Relaxed crystal structures

Li3CuTe2 (P-4m2), relaxed in r2SCAN+rVV10:
{"group": "P-4m2", "cell": {"a": 4.471, "c": 6.318}, "sites": [["Cu", "1a", 0, 0, 0], ["Li", "1b", 0.5, 0.5, 0], ["Li", "1c", 0.5, 0.5, 0.5], ["Li", "1d", 0, 0, 0.5], ["Te", "2g", 0, 0.5, 0.2405]]}

Li3CaCuTe3 (R3m), relaxed in r2SCAN+rVV10:
{"group": "R3m", "cell": {"a": 4.46, "c": 32.999}, "sites": [["Te", "3a", 0, 0, 0], ["Te", "3a", 0, 0, 0.7735], ["Te", "3a", 0, 0, 0.2186], ["Ca", "3a", 0, 0, 0.4957], ["Cu", "3a", 0, 0, 0.0823], ["Li", "3a", 0, 0, 0.6928], ["Li", "3a", 0, 0, 0.3036], ["Li", "3a", 0, 0, 0.9142]]}

Li3SrCuTe3 (R3m), relaxed in r2SCAN+rVV10:
{"group": "R3m", "cell": {"a": 4.521, "c": 33.747}, "sites": [["Te", "3a", 0, 0, 0], ["Te", "3a", 0, 0, 0.7699], ["Te", "3a", 0, 0, 0.2219], ["Sr", "3a", 0, 0, 0.4954], ["Cu", "3a", 0, 0, 0.0807], ["Li", "3a", 0, 0, 0.691], ["Li", "3a", 0, 0, 0.3048], ["Li", "3a", 0, 0, 0.916]]}

Li3BaCuTe3 (Pmm2), relaxed in r2SCAN+rVV10:
{"group": "Pmm2", "cell": {"a": 4.384, "b": 4.387, "c": 10.383}, "sites": [["Ba", "1a", 0, 0, 0], ["Te", "1d", 0.5, 0.5, 0.1841], ["Te", "1a", 0, 0, 0.4839], ["Te", "1d", 0.5, 0.5, 0.8073], ["Cu", "1b", 0, 0.5, 0.3331], ["Li", "1c", 0.5, 0, 0.3368], ["Li", "1b", 0, 0.5, 0.6444], ["Li", "1c", 0.5, 0, 0.6455]]}

Li4BaTe3 (P4/mmm), relaxed in r2SCAN+rVV10:
{"group": "P4/mmm", "cell": {"a": 4.442, "c": 10.589}, "sites": [["Li", "4i", 0, 0.5, 0.3447], ["Ba", "1a", 0, 0, 0], ["Te", "1b", 0, 0, 0.5], ["Te", "2h", 0.5, 0.5, 0.1853]]}

Li3CaCuTe3 (I-4m2), relaxed in r2SCAN+rVV10:
{"group": "I-4m2", "cell": {"a": 4.343, "c": 19.415}, "sites": [["Ca", "2a", 0, 0, 0], ["Te", "2b", 0, 0, 0.5], ["Te", "4e", 0, 0, 0.1677], ["Li", "4e", 0, 0, 0.3579], ["Cu", "2c", 0, 0.5, 0.25], ["Li", "2d", 0, 0.5, 0.75]]}

Li3CaCuTe3 (P21/m), relaxed in r2SCAN+rVV10:
{"group": "P2_1/m", "cell": {"a": 7.742, "b": 4.462, "c": 11.299, "beta": 103.32}, "sites": [["Te", "2e", 0.2526, 0.25, 0.0066], ["Te", "2e", 0.0348, 0.25, 0.334], ["Te", "2e", 0.4794, 0.25, 0.6697], ["Ca", "2e", 0.7455, 0.25, 0.5004], ["Cu", "2e", 0.3352, 0.25, 0.2535], ["Li", "2e", 0.1659, 0.25, 0.7513], ["Li", "2e", 0.9466, 0.25, 0.0838], ["Li", "2e", 0.5563, 0.25, 0.9155]]}
